Relaxed structures: Pnnm FeSe2(010) on R-3 CaPdF6(11-20)

5 cells of FeSe2(010) on 2 of CaPdF6(11-20), with [102] along [1-100]; the film is strained by +3.6% and −2.7% in the plane and −0.1% along its normal. The learned potential PET-MAD placed the film on the substrate, for up to three pairs of terminations. DFT then relaxed up to 6 Å on each side of the interface, with the rest of the substrate held and the rest of the film rigid, and the same atoms of each slab alone.

The interface (16 Ca, 96 F, 40 Fe, 16 Pd and 80 Se atoms), relaxed in r2SCAN+rVV10:
248
Lattice="-4.485 7.5257 0 -6.9235 -7.5257 0 0 0 57.6" pbc="T T F"
F -9.399 0.229 7.244
F -3.695 0.229 7.244
F -6.83 0.406 7.972
F -1.126 0.406 7.972
F -8.46 2.508 8.38
F -2.756 2.508 8.38
Pd -8.478 0.628 8.806
Pd -2.773 0.628 8.806
F -8.483 -1.241 9.293
F -2.778 -1.241 9.293
Ca -9.119 -3.293 9.636
Ca -3.415 -3.293 9.636
F -7.038 -4.144 9.819
F -10.158 0.829 9.773
F -4.454 0.829 9.773
F -5.819 3.382 9.819
F -7.516 1.003 10.467
F -1.812 1.003 10.467
F -5.546 -2.066 10.618
F -4.326 5.46 10.618
F -4.592 -4.407 11.165
F -3.373 3.119 11.165
Ca -6.923 -7.355 11.435
Ca -5.703 0.17 11.435
Pd -6.288 -3.631 11.512
Pd -5.069 3.895 11.512
F -8.058 -2.914 11.88
F -6.838 4.611 11.88
F -6.924 -5.22 12.34
F -5.704 2.305 12.34
F -9.495 -0.631 12.384
F -3.79 -0.631 12.384
F -8.277 1.699 13.12
F -2.573 1.699 13.12
F -5.506 -3.065 13.158
F -6.879 -0.612 13.248
F -1.174 -0.612 13.248
F -4.287 4.46 13.158
Ca -3.462 -3.763 13.936
Pd -8.556 0 13.936
Pd -2.852 0 13.936
Ca -2.243 3.763 13.936
F -10.234 0.612 14.625
F -4.53 0.612 14.625
F -8.865 -1.684 14.791
F -3.161 -1.685 14.791
F -7.233 -4.423 14.921
F -6.014 3.103 14.921
F -7.637 0.66 15.48
F -1.932 0.66 15.48
F -6.005 -2.078 15.61
F -4.786 5.447 15.61
F -4.636 -4.375 15.777
F -3.417 3.151 15.777
Pd -6.314 -3.763 16.465
Ca -5.704 0 16.465
Ca 0 0 16.465
Pd -5.095 3.763 16.465
F -7.992 -3.151 17.154
F -6.772 4.375 17.154
F -6.623 -5.447 17.32
F -5.404 2.078 17.32
F -9.476 -0.66 17.451
F -3.772 -0.66 17.451
F -5.394 -3.103 18.009
F -4.175 4.423 18.009
F -8.247 1.685 18.139
F -2.543 1.685 18.139
F -6.879 -0.612 18.306
F -1.174 -0.612 18.306
Ca -3.462 -3.763 18.994
Pd -8.556 0 18.994
Pd -2.852 0 18.994
Ca -2.243 3.763 18.994
F -10.234 0.612 19.683
F -4.53 0.612 19.683
F -8.865 -1.684 19.849
F -3.161 -1.685 19.849
F -7.233 -4.423 19.98
F -6.014 3.103 19.98
F -7.637 0.66 20.538
F -1.932 0.66 20.538
F -6.005 -2.078 20.668
F -4.786 5.447 20.668
F -4.636 -4.375 20.835
F -3.417 3.151 20.835
Pd -6.314 -3.763 21.523
Ca -5.704 0 21.523
Ca 0 0 21.523
Pd -5.095 3.763 21.523
F -6.796 4.281 22.227
F -8.012 -3.233 22.253
F -9.382 -0.586 22.3
F -3.652 -0.287 22.294
F -6.486 -5.457 22.365
F -5.39 2.075 22.367
F -5.284 -3.089 22.983
F -4.122 4.31 23.091
F -1.722 1.366 23.237
F -1.203 -1.139 23.294
F -8.181 1.523 23.347
F -6.805 -0.598 23.57
Pd -2.705 -0.107 23.937
Pd -8.69 -0.177 24.029
Ca -2.159 3.422 24.129
Ca -7.797 3.623 24.214
F -10.472 0.308 24.51
F -3.872 -1.482 24.579
F -4.023 1.073 24.622
F -9.405 -1.869 24.665
F -7.263 -2.915 24.811
F -5.127 -4.679 25.245
F -6.246 2.023 25.199
F -6.364 4.639 25.491
Ca -4.64 5.895 25.503
F -1.782 -0.006 25.598
Ca -5.64 -0.197 25.725
F -7.975 0.06 25.797
F -3.776 3.715 25.772
F -7.83 -5.154 25.886
Pd -6.522 -3.809 26.321
F -5.254 -2.359 26.448
Pd -5.145 2.648 26.803
F -8.11 -3.225 27.665
F -3.979 -0.078 27.66
F -6.509 1.41 27.715
F -4.754 5.969 27.743
F -5.491 -4.607 27.815
Se -2.861 -2.785 28.645
Se -0.986 1.465 28.605
Se -9.192 0.28 28.7
Se -6.109 -1.25 28.803
Se -4.071 3.235 28.772
Fe -8.633 -3.999 29.389
Fe -5.936 -5.242 29.539
Fe -3.929 -0.793 29.484
Fe -7.039 0.775 29.545
Fe -5.114 5.211 29.486
Se -9.862 -1.631 30.123
Se -8.072 2.9 30.134
Se -1.718 -0.236 30.158
Se -4.857 1.314 30.22
Se -6.708 -3.116 30.263
Se -6.126 -6.218 31.601
Se -4.209 -1.696 31.581
Se -7.409 -0.151 31.606
Se -2.316 2.776 31.554
Se -5.525 4.309 31.568
Fe -9.545 -0.735 32.324
Fe -1.326 0.752 32.342
Fe -4.485 2.277 32.328
Fe -7.687 3.79 32.331
Fe -6.376 -2.235 32.352
Se -5.343 -4.29 33.085
Se -8.527 -2.783 33.069
Se -3.473 0.218 33.081
Se -6.65 1.749 33.079
Se -4.777 6.228 33.064
Se -7.863 -5.798 34.455
Se -2.812 -2.788 34.455
Se -5.991 -1.283 34.455
Se -9.169 0.222 34.455
Se -4.118 3.233 34.455
Fe -5.712 -5.255 35.201
Fe -8.891 -3.75 35.201
Fe -3.84 -0.74 35.201
Fe -7.018 0.765 35.201
Fe -5.146 5.281 35.201
Se -6.739 -3.206 35.948
Se -9.918 -1.701 35.948
Se -1.688 -0.196 35.948
Se -4.867 1.309 35.948
Se -8.046 2.814 35.948
Se -6.087 -6.218 37.322
Se -4.215 -1.702 37.322
Se -7.393 -0.197 37.322
Se -2.342 2.813 37.322
Se -5.521 4.318 37.322
Fe -6.365 -2.245 38.072
Fe -9.543 -0.74 38.072
Fe -1.313 0.765 38.072
Fe -4.492 2.271 38.072
Fe -7.671 3.776 38.072
Se -5.339 -4.295 38.818
Se -8.518 -2.79 38.818
Se -3.466 0.221 38.818
Se -6.645 1.726 38.818
Se -4.773 6.241 38.818
Se -7.863 -5.798 40.195
Se -2.812 -2.788 40.195
Se -5.991 -1.283 40.195
Se -9.169 0.222 40.195
Se -4.118 3.233 40.195
Fe -5.712 -5.255 40.941
Fe -8.891 -3.75 40.941
Fe -3.84 -0.74 40.941
Fe -7.018 0.765 40.941
Fe -5.146 5.281 40.941
Se -6.739 -3.206 41.688
Se -9.918 -1.701 41.688
Se -1.688 -0.196 41.688
Se -4.867 1.309 41.688
Se -8.046 2.814 41.688
Se -6.087 -6.218 43.062
Se -4.215 -1.702 43.062
Se -7.393 -0.197 43.062
Se -2.342 2.813 43.062
Se -5.521 4.318 43.062
Fe -6.365 -2.245 43.812
Fe -9.543 -0.74 43.812
Fe -1.313 0.765 43.812
Fe -4.492 2.271 43.812
Fe -7.671 3.776 43.812
Se -5.339 -4.295 44.558
Se -8.518 -2.79 44.558
Se -3.466 0.221 44.558
Se -6.645 1.726 44.558
Se -4.773 6.241 44.558
Se -7.87 -5.795 45.929
Se -2.818 -2.784 45.929
Se -5.997 -1.279 45.929
Se -9.176 0.226 45.929
Se -4.125 3.236 45.929
Fe -5.714 -5.252 46.673
Fe -8.892 -3.747 46.673
Fe -3.841 -0.737 46.673
Fe -7.02 0.768 46.673
Fe -5.148 5.284 46.673
Se -6.745 -3.23 47.417
Se -9.923 -1.725 47.417
Se -1.693 -0.22 47.417
Se -4.872 1.285 47.417
Se -8.051 2.79 47.417
Se -6.08 -6.222 48.856
Se -4.208 -1.707 48.856
Se -7.386 -0.202 48.856
Se -2.335 2.809 48.856
Se -5.514 4.314 48.856
Fe -6.389 -2.347 49.421
Fe -9.568 -0.842 49.421
Fe -1.338 0.663 49.421
Fe -4.517 2.168 49.421
Fe -7.696 3.673 49.421
Se -5.33 -4.251 50.324
Se -8.509 -2.746 50.324
Se -3.458 0.265 50.324
Se -6.637 1.77 50.324
Se -4.764 6.285 50.324

The strained slab of Pnnm FeSe2(010) alone (40 Fe and 80 Se atoms), relaxed in r2SCAN+rVV10:
120
Lattice="-4.485 7.5257 0 -6.9235 -7.5257 0 0 0 35.84" pbc="T T F"
Se -7.817 -5.723 7.1
Se -2.766 -2.712 7.101
Se -5.945 -1.207 7.101
Se -9.124 0.298 7.101
Se -4.072 3.308 7.101
Fe -5.698 -5.333 7.986
Fe -8.876 -3.828 7.986
Fe -3.825 -0.817 7.986
Fe -7.004 0.688 7.986
Fe -5.132 5.204 7.986
Se -6.693 -3.219 8.579
Se -9.872 -1.714 8.579
Se -1.642 -0.209 8.579
Se -4.821 1.296 8.579
Se -8 2.802 8.579
Se -6.045 -6.236 10.009
Se -4.173 -1.721 10.009
Se -7.352 -0.216 10.009
Se -2.301 2.795 10.009
Se -5.479 4.3 10.009
Fe -6.32 -2.241 10.742
Fe -9.499 -0.736 10.742
Fe -1.269 0.769 10.742
Fe -4.448 2.274 10.742
Fe -7.626 3.779 10.742
Se -5.292 -4.287 11.494
Se -8.471 -2.782 11.495
Se -3.42 0.228 11.495
Se -6.598 1.733 11.494
Se -4.726 6.249 11.494
Se -7.821 -5.797 12.87
Se -2.77 -2.787 12.87
Se -5.949 -1.282 12.87
Se -9.127 0.223 12.87
Se -4.076 3.234 12.87
Fe -5.67 -5.255 13.615
Fe -8.849 -3.749 13.615
Fe -3.797 -0.739 13.615
Fe -6.976 0.766 13.615
Fe -5.104 5.282 13.615
Se -6.697 -3.205 14.362
Se -9.876 -1.7 14.362
Se -1.646 -0.195 14.362
Se -4.825 1.31 14.362
Se -8.004 2.815 14.362
Se -6.045 -6.217 15.737
Se -4.173 -1.701 15.737
Se -7.351 -0.196 15.737
Se -2.3 2.814 15.737
Se -5.479 4.319 15.737
Fe -6.322 -2.244 16.486
Fe -9.501 -0.739 16.486
Fe -1.271 0.766 16.486
Fe -4.45 2.272 16.486
Fe -7.629 3.777 16.486
Se -5.297 -4.294 17.232
Se -8.475 -2.789 17.232
Se -3.424 0.222 17.232
Se -6.603 1.727 17.232
Se -4.731 6.242 17.232
Se -7.821 -5.797 18.61
Se -2.77 -2.787 18.61
Se -5.949 -1.282 18.61
Se -9.127 0.223 18.61
Se -4.076 3.234 18.61
Fe -5.67 -5.255 19.355
Fe -8.849 -3.749 19.355
Fe -3.797 -0.739 19.355
Fe -6.976 0.766 19.355
Fe -5.104 5.282 19.355
Se -6.697 -3.205 20.102
Se -9.876 -1.7 20.102
Se -1.646 -0.195 20.102
Se -4.825 1.31 20.102
Se -8.004 2.815 20.102
Se -6.045 -6.217 21.477
Se -4.173 -1.701 21.477
Se -7.351 -0.196 21.477
Se -2.3 2.814 21.477
Se -5.479 4.319 21.477
Fe -6.322 -2.244 22.226
Fe -9.501 -0.739 22.226
Fe -1.271 0.766 22.226
Fe -4.45 2.272 22.226
Fe -7.629 3.777 22.226
Se -5.297 -4.294 22.972
Se -8.475 -2.789 22.972
Se -3.424 0.222 22.972
Se -6.603 1.727 22.972
Se -4.731 6.242 22.972
Se -7.828 -5.794 24.344
Se -2.776 -2.784 24.344
Se -5.955 -1.278 24.344
Se -9.134 0.227 24.344
Se -4.083 3.237 24.344
Fe -5.672 -5.251 25.087
Fe -8.85 -3.746 25.087
Fe -3.799 -0.736 25.087
Fe -6.978 0.769 25.087
Fe -5.106 5.285 25.087
Se -6.702 -3.229 25.832
Se -9.881 -1.724 25.832
Se -1.651 -0.219 25.832
Se -4.83 1.286 25.832
Se -8.009 2.791 25.832
Se -6.038 -6.221 27.27
Se -4.166 -1.706 27.27
Se -7.344 -0.201 27.27
Se -2.293 2.81 27.27
Se -5.472 4.315 27.27
Fe -6.347 -2.346 27.835
Fe -9.526 -0.841 27.835
Fe -1.296 0.664 27.835
Fe -4.475 2.169 27.835
Fe -7.654 3.674 27.835
Se -5.288 -4.25 28.739
Se -8.467 -2.745 28.739
Se -3.416 0.266 28.739
Se -6.594 1.771 28.739
Se -4.722 6.286 28.739
